Relaxed crystal structures

TiMoMn4 (F-43m), relaxed in r2SCAN:
{"group": "F-43m", "cell": {"a": 6.946}, "sites": [["Ti", "4a", 0, 0, 0], ["Mo", "4c", 0.25, 0.25, 0.25], ["Mn", "16e", 0.6253, 0.6253, 0.6253]]}

TiMoFe4 (F-43m), relaxed in r2SCAN:
{"group": "F-43m", "cell": {"a": 6.801}, "sites": [["Ti", "4a", 0, 0, 0], ["Mo", "4c", 0.25, 0.25, 0.25], ["Fe", "16e", 0.6247, 0.6247, 0.6247]]}

Ti2MoFe6 (I41/amd), relaxed in r2SCAN:
{"group": "I4_1/amd", "origin": 2, "cell": {"a": 4.816, "c": 20.394}, "sites": [["Mo", "4a", 0, 0.75, 0.125], ["Ti", "8e", 0, 0.25, 0.2062], ["Fe", "8c", 0, 0, 0], ["Fe", "16h", 0, -0.0004, 0.333]]}

Ti2MoFe4Sn (P4/mmm), relaxed in r2SCAN:
{"group": "P4/mmm", "cell": {"a": 4.263, "c": 6.148}, "sites": [["Mo", "1a", 0, 0, 0], ["Sn", "1d", 0.5, 0.5, 0.5], ["Ti", "1b", 0, 0, 0.5], ["Ti", "1c", 0.5, 0.5, 0], ["Fe", "4i", 0, 0.5, 0.234]]}

Ti2MoFe6 (R-3m), relaxed in r2SCAN:
{"group": "R-3m", "cell": {"a": 4.819, "c": 35.41}, "sites": [["Ti", "6c", 0, 0, 0.0432], ["Ti", "6c", 0, 0, 0.1811], ["Mo", "6c", 0, 0, 0.2642], ["Fe", "3b", 0, 0, 0.5], ["Fe", "6c", 0, 0, 0.3889], ["Fe", "9e", 0.5, 0, 0], ["Fe", "18h", 0.5022, 0.4978, 0.2221]]}

Ti2MoFe6 (R-3m), relaxed in PBEsol:
{"group": "R-3m", "cell": {"a": 4.647, "c": 34.312}, "sites": [["Ti", "6c", 0, 0, 0.0418], ["Ti", "6c", 0, 0, 0.1809], ["Mo", "6c", 0, 0, 0.2631], ["Fe", "3b", 0, 0, 0.5], ["Fe", "6c", 0, 0, 0.3893], ["Fe", "9e", 0.5, 0, 0], ["Fe", "18h", 0.5044, 0.4956, 0.2223]]}

Ti4Mo2Fe7 (R-3m), relaxed in r2SCAN:
{"group": "R-3m", "cell": {"a": 4.836, "c": 26.125}, "sites": [["Ti", "6c", 0, 0, 0.1676], ["Ti", "6c", 0, 0, 0.3507], ["Mo", "6c", 0, 0, 0.4553], ["Fe", "3a", 0, 0, 0], ["Fe", "18h", 0.8342, 0.1658, 0.2577]]}

Ti2MoCo4Al (P4/mmm), relaxed in r2SCAN:
{"group": "P4/mmm", "cell": {"a": 4.187, "c": 5.916}, "sites": [["Mo", "1a", 0, 0, 0], ["Al", "1d", 0.5, 0.5, 0.5], ["Ti", "1b", 0, 0, 0.5], ["Ti", "1c", 0.5, 0.5, 0], ["Co", "4i", 0, 0.5, 0.2501]]}

Ti2MoFe6 (P63/mmc), relaxed in r2SCAN:
{"group": "P6_3/mmc", "cell": {"a": 4.813, "c": 23.58}, "sites": [["Ti", "4e", 0, 0, 0.1859], ["Ti", "4f", "1/3", "2/3", 0.0225], ["Mo", "4f", "1/3", "2/3", 0.1479], ["Fe", "2a", 0, 0, 0], ["Fe", "4f", "1/3", "2/3", 0.6661], ["Fe", "6h", 0.4977, 0.9954, 0.25], ["Fe", "12k", 0.8332, 0.6664, 0.0831]]}

ZrTi3Mo2Fe12 (P-62m), relaxed in r2SCAN:
{"group": "P-62m", "cell": {"a": 8.418, "c": 7.913}, "sites": [["Zr", "2e", 0, 0, 0.1925], ["Mo", "4h", "1/3", "2/3", 0.1841], ["Ti", "6i", 0.3442, 0, 0.3072], ["Fe", "6i", 0.6644, 0, 0.2505], ["Fe", "3f", 0.4977, 0, 0], ["Fe", "6j", 0.1672, 0.3386, 0], ["Fe", "3g", 0.8332, 0, 0.5], ["Fe", "6k", 0.5022, 0.3317, 0.5]]}

YTi3Mo2Fe12 (P-62m), relaxed in r2SCAN:
{"group": "P-62m", "cell": {"a": 8.478, "c": 7.954}, "sites": [["Y", "2e", 0, 0, 0.191], ["Mo", "4h", "1/3", "2/3", 0.1845], ["Ti", "6i", 0.3454, 0, 0.3086], ["Fe", "6i", 0.6612, 0, 0.2504], ["Fe", "3f", 0.4979, 0, 0], ["Fe", "6j", 0.1716, 0.3468, 0], ["Fe", "3g", 0.8307, 0, 0.5], ["Fe", "6k", 0.5033, 0.333, 0.5]]}

Ti2MoFe6 (P-62m), relaxed in r2SCAN:
{"group": "P-62m", "cell": {"a": 8.358, "c": 7.854}, "sites": [["Ti", "2e", 0, 0, 0.1893], ["Mo", "4h", "1/3", "2/3", 0.1836], ["Ti", "6i", 0.3395, 0, 0.3061], ["Fe", "6i", 0.6671, 0, 0.2505], ["Fe", "3f", 0.4975, 0, 0], ["Fe", "6j", 0.1644, 0.3331, 0], ["Fe", "3g", 0.8356, 0, 0.5], ["Fe", "6k", 0.502, 0.3321, 0.5]]}

Ti2MoFe6 (P-3m1), relaxed in r2SCAN:
{"group": "P-3m1", "cell": {"a": 4.156, "c": 7.746}, "sites": [["Mo", "1a", 0, 0, 0], ["Ti", "2d", "1/3", "2/3", 0.7697], ["Fe", "2d", "1/3", "2/3", 0.1118], ["Fe", "2c", 0, 0, 0.3417], ["Fe", "2d", "1/3", "2/3", 0.4382]]}

Ti2MoFe6 (P3m1), relaxed in r2SCAN:
{"group": "P3m1", "cell": {"a": 4.817, "c": 23.584}, "sites": [["Ti", "1a", 0, 0, 0], ["Ti", "1a", 0, 0, 0.1263], ["Ti", "1a", 0, 0, 0.3308], ["Ti", "1a", 0, 0, 0.4587], ["Ti", "1b", "1/3", "2/3", 0.5027], ["Ti", "1b", "1/3", "2/3", 0.8299], ["Ti", "1b", "1/3", "2/3", 0.9571], ["Ti", "1c", "2/3", "1/3", 0.169], ["Mo", "1b", "1/3", "2/3", 0.6292], ["Mo", "1c", "2/3", "1/3", 0.2923], ["Mo", "1c", "2/3", "1/3", 0.6665], ["Mo", "1c", "2/3", "1/3", 0.7895], ["Fe", "1a", 0, 0, 0.6453], ["Fe", "1a", 0, 0, 0.8122], ["Fe", "1b", "1/3", "2/3", 0.1454], ["Fe", "1b", "1/3", "2/3", 0.3131], ["Fe", "1c", "2/3", "1/3", 0.4798], ["Fe", "1c", "2/3", "1/3", 0.979], ["Fe", "3d", 0.1646, 0.8354, 0.2291], ["Fe", "3d", 0.1689, 0.8311, 0.729], ["Fe", "3d", 0.4999, 0.5001, 0.0623], ["Fe", "3d", 0.5002, 0.4998, 0.3965], ["Fe", "3d", 0.8334, 0.1666, 0.5627], ["Fe", "3d", 0.8331, 0.1669, 0.8954]]}
